Relaxed structures from a DFT study of an O vacancy in a stack of amorphous ZrO2 between TiN(001) electrodes

They can include metastable forms and reference structures, such as a clean host or a free molecule. Learned potentials proposed many of the starting structures, and made any amorphous part.

A periodic cell (N65O103Ti65Zr52), relaxed in r2SCAN:
285
Lattice="10.79 0 0 0 10.79 0 -0.0182 1.309 27.4217" pbc="T T T"
N 7.455 2.497 0.034
Ti 9.527 2.925 0.024
Ti 2.89 3.765 0.003
Ti 7.024 4.572 0.039
Ti 4.559 6.19 0.045
N 6.632 6.653 0.04
Ti 7.908 0.485 0.08
Ti 1.261 1.288 0.059
Ti 5.37 2.188 0.053
N 0.829 3.342 0.063
Ti 0.45 5.361 0.056
N 2.472 5.82 0.08
Ti 8.683 6.996 0.07
Ti 2.098 7.921 0.124
Ti 6.206 8.656 0.1
Ti 10.442 9.558 0.089
N 1.663 9.996 0.1
Ti 3.658 10.452 0.068
N 7.881 0.431 2.137
Ti 9.948 0.855 2.064
N 1.238 1.269 2.146
Ti 3.307 1.686 2.136
N 5.382 2.103 2.131
Ti 7.453 2.506 2.144
N 9.536 2.92 2.121
N 2.894 3.752 2.114
Ti 4.964 4.162 2.098
N 7.046 4.578 2.107
Ti 9.121 4.978 2.068
N 0.409 5.406 2.129
N 4.555 6.238 2.133
N 8.71 7.058 2.125
Ti 0.001 7.481 2.118
Ti 4.145 8.327 2.097
N 6.218 8.733 2.142
Ti 8.285 9.129 2.092
N 10.371 9.562 2.145
N 3.729 10.405 2.14
Ti 5.807 10.838 2.086
Ti 0.832 3.342 2.158
Ti 2.476 5.814 2.166
Ti 6.639 6.647 2.155
N 2.07 7.905 2.165
Ti 1.656 9.993 2.182
Ti 7.889 0.427 4.245
N 7.46 2.504 4.235
N 4.968 4.168 4.239
Ti 7.04 4.577 4.237
N 9.118 4.993 4.231
Ti 0.391 5.403 4.237
Ti 4.553 6.247 4.249
N 6.629 6.657 4.235
Ti 8.711 7.069 4.232
N 10.779 7.485 4.242
Ti 2.072 7.903 4.248
N 4.142 8.32 4.249
Ti 6.209 8.743 4.242
N 8.293 9.143 4.232
Ti 10.362 9.572 4.248
N 5.805 10.808 4.238
N 9.948 0.846 4.255
Ti 1.218 1.266 4.261
N 3.309 1.68 4.255
Ti 5.388 2.092 4.256
Ti 9.529 2.911 4.268
N 0.815 3.339 4.263
Ti 2.908 3.755 4.264
N 2.477 5.828 4.25
N 1.65 9.979 4.273
Ti 3.727 10.391 4.256
Ti 7.459 2.497 6.327
N 7.04 4.579 6.334
Ti 2.46 5.846 6.337
Ti 6.635 6.667 6.314
Ti 10.773 7.497 6.35
N 7.878 0.422 6.375
Ti 9.956 0.837 6.441
N 1.226 1.263 6.357
Ti 3.297 1.661 6.397
N 5.386 2.089 6.362
N 9.529 2.922 6.371
Ti 0.816 3.354 6.374
N 2.888 3.764 6.351
Ti 4.964 4.172 6.387
Ti 9.106 5.005 6.382
N 0.394 5.414 6.367
N 4.551 6.253 6.357
N 8.704 7.071 6.351
N 2.066 7.907 6.396
Ti 4.152 8.324 6.385
N 6.215 8.734 6.37
Ti 8.281 9.126 6.356
N 10.364 9.558 6.382
Ti 1.651 9.972 6.371
N 3.728 10.384 6.363
Ti 5.808 10.805 6.375
Ti 7.878 0.402 8.446
Ti 1.152 1.256 8.41
N 3.296 1.648 8.448
Ti 5.475 2.067 8.416
N 7.452 2.486 8.438
Ti 9.46 2.928 8.449
Ti 2.879 3.85 8.385
Ti 7.035 4.589 8.412
Ti 0.373 5.478 8.438
Ti 4.552 6.324 8.441
N 6.63 6.666 8.389
Ti 8.668 7.077 8.433
Ti 3.739 10.289 8.416
N 0.826 3.38 8.512
N 4.955 4.181 8.517
N 9.097 5.007 8.543
N 2.466 5.842 8.458
N 10.782 7.479 8.485
Ti 2.063 7.883 8.536
N 4.161 8.318 8.548
Ti 6.247 8.723 8.466
N 8.289 9.117 8.491
Ti 10.382 9.489 8.456
N 1.64 9.983 8.493
N 5.819 10.81 8.532
N 9.924 0.828 8.626
O 2.996 3.58 10.445
O 6.965 4.508 10.412
O 9.603 2.975 10.49
O 4.614 6.33 10.524
O 8.633 6.965 10.482
Zr 3.154 1.482 10.561
O 1.107 1.565 10.588
O 5.216 2.083 10.589
O 2.257 7.994 10.591
O 6.256 8.822 10.61
O 10.162 9.476 10.62
O 3.985 10.364 10.629
O 7.934 10.939 10.707
Zr 4.973 4.368 10.76
Zr 9.975 0.85 10.915
Zr 0.911 3.818 10.909
Zr 8.853 5 10.942
Zr 4.254 8.239 11.32
Zr 5.973 11.038 11.283
Zr 8.226 8.686 11.401
Zr 0.825 8.608 11.878
O 1.893 4.973 12.254
O 10.323 4.299 12.531
O 3.176 1.519 12.648
O 0.608 10.515 12.601
O 10.086 7.655 12.676
O 9.534 1.582 12.775
O 5.244 4.249 12.813
O 7.872 4.807 12.833
O 5.471 9.772 12.823
O 4.721 7.166 13.025
O 7.475 7.474 13.009
O 2.714 8.861 12.989
O 6.195 1.361 13.097
O 8.42 9.852 13.269
Zr 8.846 3.263 13.725
Zr 6.301 5.938 13.718
Zr 4.603 2.528 13.832
Zr 2.36 10.816 13.806
Zr 1.127 4.737 14.013
O 2.977 3.687 14.446
Zr 9.801 11.058 14.368
Zr 8.983 7.787 14.458
Zr 6.516 10.427 14.467
O 1.775 6.582 14.616
Zr 3.553 7.679 14.678
O 4.031 0.717 14.901
O 1.008 0.939 14.921
O 10.494 3.291 14.938
O 8.066 1.342 14.964
O 10.5 9.208 14.965
O 4.827 5.983 15.18
O 7.832 3.876 15.349
O 10.051 6.075 15.309
O 7.446 6.567 15.471
O 5.112 8.91 15.526
O 2.472 9.495 15.544
O 7.772 9.116 15.602
O 5.266 3.092 15.69
Zr 3.761 4.57 16.15
O 1.61 4.458 16.324
O 6.079 11.238 16.423
O 10.052 11.374 16.522
Zr 7.104 2.306 16.632
Zr 0.296 2.399 16.707
Zr 8.641 5.201 16.732
Zr 0.975 6.398 16.711
O 3.069 6.936 16.696
Zr 0.626 9.872 16.72
Zr 3.995 10.526 16.707
Zr 6.608 8.146 17.008
O 10.574 7.989 17.256
O 1.838 1.008 17.516
O 9.205 2.924 17.513
O 6.954 4.271 17.67
O 10.356 5.352 17.918
O 3.85 3.909 18.021
O 8.004 6.774 18.001
O 5.326 6.694 18.076
O 5.035 9.23 18.078
O 2.36 9.319 18.096
O 4.301 0.944 18.315
O 7.588 9.288 18.443
O 7.387 1.482 18.621
O 0.877 3.11 18.593
Zr 3.571 7.637 18.6
O 1.844 6.429 18.741
O 10.576 9.906 18.707
Zr 2.874 2.425 18.844
Zr 9.278 8.272 18.955
Zr 6.396 5.395 19.222
Zr 6.04 10.799 19.201
Zr 9.006 2.399 19.637
Zr 0.673 5.106 19.687
Zr 1.497 10.308 19.701
O 7.801 3.994 20.194
O 9.958 6.603 20.3
O 10.487 1.058 20.536
O 2.327 1.218 20.525
O 2.305 3.792 20.474
O 5.215 4.376 20.531
O 3.923 6.943 20.543
O 5.175 1.549 20.576
O 3.363 9.673 20.574
O 7.236 6.581 20.705
O 10.262 3.807 20.932
O 9.056 9.062 20.91
O 6.028 9.754 20.909
O 1.081 8.806 20.957
O 7.954 1.592 21.293
Zr 3.519 5.056 21.546
O 1.543 6.168 21.507
Zr 8.678 5.241 21.691
Zr 1.054 2.392 21.822
Zr 6.247 2.972 21.799
Zr 2.86 8.124 21.916
Zr 4.085 11.238 21.878
Zr 10.465 7.725 22.044
Zr 9.222 10.887 22.028
Zr 6.925 8.212 22.067
O 2.689 1.576 22.925
O 7.501 4.203 22.867
O 8.56 7.148 22.869
O 4.566 4.079 22.993
O 5.527 1.52 23.127
O 10.375 1.668 23.09
O 1.822 3.935 23.053
O 10.305 5.666 23.105
O 3.875 9.517 23.108
O 7.697 9.972 23.125
O 3.397 6.405 23.158
O 5.889 7.08 23.24
O 10.299 9.531 23.189
O 1.308 7.86 23.407
Zr 1.477 5.794 23.882
Zr 3.085 2.903 24.573
Zr 4.948 5.756 24.624
Zr 9.041 6.137 24.953
Zr 0.282 8.894 25.043
Zr 10.06 2.208 25.135
O 7.973 1.546 25.195
Zr 5.897 1.615 25.208
Zr 4.095 9.54 25.203
Zr 8.162 10.15 25.157
O 5.125 3.484 25.349
O 9.549 4.188 25.32
O 2.903 4.985 25.255
O 3.856 11.796 25.342
O 1.271 2.554 25.387
O 0.292 6.711 25.404
O 4.427 7.552 25.43
O 8.919 8.279 25.351
O 6.106 10.218 25.365
O 10.205 10.812 25.431
O 2.111 9.418 25.48
N 9.956 2.153 27.342
N 4.954 5.5 27.299
N 9.083 6.266 27.293
N 5.8 1.371 27.392
N 3.287 3.009 27.418
N 0.01 8.788 27.364
N 4.132 9.64 27.401
N 8.261 10.422 27.39

A periodic cell (N65O104Ti65Zr52, net moment 0.9 μB), relaxed in r2SCAN:
286
Lattice="10.79 0 0 0 10.79 0 -0.0182 1.309 27.4217" pbc="T T T"
Ti 9.602 2.948 0.031
N 0.835 3.356 0.046
Ti 7.012 4.638 0.035
Ti 3.733 10.462 0.042
N 5.8 0.039 0.086
Ti 7.82 0.389 0.076
Ti 1.328 1.297 0.065
Ti 5.312 2.111 0.051
Ti 0.453 5.403 0.07
N 2.475 5.838 0.09
Ti 4.537 6.23 0.057
N 6.623 6.654 0.067
Ti 8.68 7.058 0.064
Ti 2.082 7.947 0.101
Ti 6.172 8.71 0.104
Ti 10.427 9.577 0.081
N 1.658 10.007 0.117
N 7.876 0.441 2.134
Ti 9.962 0.867 2.069
N 1.242 1.283 2.148
Ti 3.314 1.694 2.142
N 5.38 2.112 2.131
Ti 7.454 2.508 2.075
N 9.536 2.93 2.106
N 2.895 3.766 2.114
Ti 4.966 4.188 2.127
N 7.041 4.588 2.099
Ti 9.113 4.988 2.08
N 0.403 5.422 2.133
N 4.549 6.256 2.142
N 8.705 7.076 2.121
Ti 0.005 7.502 2.131
Ti 4.129 8.342 2.134
Ti 8.277 9.162 2.096
N 10.366 9.576 2.144
Ti 0.822 3.352 2.155
Ti 2.481 5.832 2.171
Ti 6.624 6.652 2.162
N 2.063 7.919 2.162
N 6.209 8.743 2.156
Ti 1.649 10.002 2.186
N 3.725 10.417 2.154
Ti 5.799 10.835 2.162
Ti 7.887 0.442 4.245
N 7.457 2.514 4.215
Ti 9.525 2.926 4.239
N 4.965 4.179 4.245
Ti 7.044 4.586 4.218
N 9.114 5.004 4.233
Ti 0.385 5.416 4.232
N 6.625 6.667 4.243
Ti 8.708 7.079 4.228
N 10.774 7.499 4.248
Ti 6.212 8.746 4.249
N 8.29 9.155 4.242
N 9.946 0.858 4.253
Ti 1.218 1.279 4.26
N 3.306 1.692 4.265
Ti 5.385 2.109 4.257
N 0.81 3.351 4.263
Ti 2.895 3.761 4.267
N 2.473 5.842 4.257
Ti 4.547 6.256 4.256
Ti 2.065 7.917 4.251
N 4.136 8.332 4.264
Ti 10.352 9.579 4.257
N 1.646 9.99 4.275
Ti 3.723 10.408 4.285
N 5.8 10.817 4.263
Ti 7.457 2.509 6.339
N 7.036 4.588 6.332
Ti 2.455 5.855 6.345
Ti 6.632 6.676 6.321
N 7.875 0.433 6.375
Ti 9.949 0.851 6.434
N 1.222 1.274 6.359
Ti 3.291 1.675 6.406
N 5.382 2.1 6.367
N 9.524 2.932 6.363
Ti 0.807 3.363 6.376
N 2.882 3.775 6.355
Ti 4.963 4.181 6.373
Ti 9.101 5.011 6.377
N 0.388 5.424 6.367
N 4.547 6.261 6.364
N 8.7 7.08 6.353
Ti 10.769 7.506 6.35
N 2.06 7.917 6.403
Ti 4.146 8.331 6.388
N 6.212 8.743 6.381
Ti 8.281 9.137 6.368
N 10.359 9.569 6.385
Ti 1.642 9.983 6.376
N 3.723 10.395 6.376
Ti 5.807 10.817 6.369
Ti 1.145 1.272 8.413
Ti 5.465 2.074 8.421
N 7.447 2.497 8.435
Ti 2.873 3.856 8.389
Ti 7.033 4.596 8.418
Ti 0.365 5.483 8.442
Ti 4.547 6.335 8.447
N 6.625 6.674 8.392
Ti 8.664 7.086 8.44
Ti 3.734 10.298 8.42
Ti 7.873 0.411 8.451
N 3.29 1.657 8.453
Ti 9.46 2.936 8.456
N 0.819 3.389 8.513
N 4.951 4.188 8.516
N 9.091 5.014 8.54
N 2.462 5.851 8.462
N 10.777 7.488 8.485
Ti 2.058 7.887 8.547
N 4.156 8.325 8.548
Ti 6.245 8.733 8.476
N 8.284 9.125 8.494
Ti 10.376 9.498 8.458
N 1.635 9.993 8.499
N 5.816 10.82 8.539
N 9.919 0.837 8.626
O 2.991 3.593 10.445
O 6.954 4.516 10.409
O 9.596 2.98 10.489
O 4.61 6.337 10.528
O 8.625 6.969 10.485
Zr 3.15 1.492 10.568
O 1.101 1.577 10.587
O 5.211 2.093 10.588
O 2.255 7.996 10.588
O 6.253 8.827 10.613
O 10.151 9.476 10.618
O 3.98 10.374 10.633
O 7.93 10.951 10.703
Zr 4.965 4.378 10.775
Zr 9.976 0.847 10.927
Zr 0.903 3.828 10.919
Zr 8.844 5.005 10.95
Zr 4.252 8.247 11.337
Zr 5.97 11.047 11.288
Zr 8.219 8.689 11.416
Zr 0.817 8.605 11.874
O 1.883 4.97 12.27
O 10.307 4.311 12.53
O 3.158 1.532 12.65
O 0.603 10.518 12.579
O 10.079 7.659 12.68
O 9.53 1.589 12.774
O 5.232 4.25 12.819
O 7.856 4.809 12.829
O 5.462 9.77 12.817
O 4.716 7.163 13.032
O 7.473 7.473 13.021
O 2.705 8.857 12.98
O 6.181 1.365 13.096
O 8.407 9.864 13.261
Zr 8.83 3.267 13.729
Zr 6.297 5.939 13.735
Zr 4.586 2.531 13.844
Zr 2.346 10.814 13.797
Zr 1.106 4.745 14.03
Zr 9.784 11.064 14.37
O 2.961 3.689 14.461
Zr 8.984 7.782 14.473
Zr 6.501 10.425 14.473
O 1.763 6.583 14.631
Zr 3.54 7.67 14.689
O 0.989 0.94 14.899
O 10.483 3.293 14.928
O 4.037 11.488 14.883
O 8.057 1.354 14.957
O 10.488 9.217 14.957
O 4.818 5.978 15.188
O 7.812 3.893 15.342
O 10.041 6.064 15.314
O 7.437 6.569 15.484
O 5.107 8.904 15.511
O 2.45 9.489 15.518
O 7.763 9.116 15.597
O 5.251 3.09 15.695
Zr 3.742 4.574 16.165
O 1.587 4.461 16.337
O 6.084 11.23 16.434
O 10.04 11.383 16.528
Zr 7.097 2.32 16.628
Zr 0.289 2.403 16.7
Zr 0.978 6.409 16.74
O 3.067 6.941 16.715
Zr 0.608 9.872 16.723
Zr 3.977 10.492 16.683
Zr 8.641 5.191 16.754
Zr 6.609 8.123 17.009
O 10.542 7.988 17.235
O 1.829 1.019 17.474
O 9.194 2.966 17.487
O 6.934 4.271 17.677
O 10.352 5.37 17.947
O 3.817 3.883 18.021
O 8.001 6.763 18.01
O 2.335 9.318 18.047
O 5.32 6.695 18.093
O 5.04 9.222 18.052
O 4.286 0.924 18.26
O 7.598 9.265 18.447
O 7.418 1.495 18.587
O 0.825 3.077 18.607
Zr 3.578 7.659 18.654
O 10.571 9.872 18.719
Zr 2.853 2.377 18.823
O 1.821 6.457 18.76
Zr 9.278 8.233 18.972
Zr 6.056 10.825 19.119
Zr 6.357 5.372 19.243
Zr 9.057 2.424 19.631
Zr 0.669 5.102 19.716
Zr 1.506 10.231 19.713
O 7.806 3.995 20.213
O 5.184 1.541 20.439
O 9.916 6.532 20.362
O 3.38 9.477 20.438
O 2.38 1.133 20.512
O 10.526 1.052 20.525
O 2.293 3.728 20.461
O 5.202 4.309 20.52
O 3.932 6.834 20.536
O 7.215 6.555 20.715
O 10.25 3.805 20.945
O 9.022 9.027 20.924
O 5.996 9.807 20.884
O 1.07 8.767 20.982
O 7.983 1.567 21.235
O 1.549 6.116 21.507
Zr 3.513 4.969 21.554
Zr 6.203 2.826 21.749
Zr 8.677 5.227 21.68
Zr 1.142 2.356 21.848
Zr 4.157 11.192 21.825
Zr 2.863 8.056 21.894
Zr 6.933 8.28 21.996
Zr 9.277 10.89 21.979
Zr 10.454 7.712 22.131
O 2.728 1.539 22.912
O 8.471 7.084 22.879
O 5.452 1.439 22.967
O 1.907 3.923 23.035
O 4.594 3.973 22.97
O 7.541 4.019 22.974
O 10.41 1.683 23.085
O 3.413 6.351 23.146
O 5.767 7.269 23.132
O 3.803 9.528 23.072
O 10.393 9.609 23.126
O 7.737 10.006 23.101
O 10.295 5.632 23.165
O 1.365 7.819 23.413
Zr 1.52 5.753 23.919
Zr 3.362 2.829 24.533
Zr 4.945 5.98 24.595
Zr 9.109 6.366 24.847
Zr 0.236 8.896 24.974
Zr 10.273 2.148 25.134
Zr 7.286 3.618 25.125
Zr 4.072 9.75 25.135
Zr 7.999 10.338 25.122
O 8.032 1.682 25.196
O 7.035 5.767 25.233
O 9.387 4.149 25.287
O 2.988 4.997 25.265
O 1.39 2.623 25.367
O 5.273 3.579 25.36
O 0.338 6.706 25.439
O 8.863 8.413 25.368
O 6.098 10.006 25.449
O 10.209 10.857 25.427
O 3.756 11.782 25.413
O 4.433 7.646 25.466
O 2.102 9.358 25.502
N 9.969 2.168 27.348
N 7.423 3.794 27.324
N 9.09 6.301 27.301
N 3.306 3.021 27.415
Ti 2.861 5.09 27.418
N 4.941 5.516 27.39
N 0.003 8.814 27.378
N 4.107 9.663 27.411
N 8.244 10.443 27.386
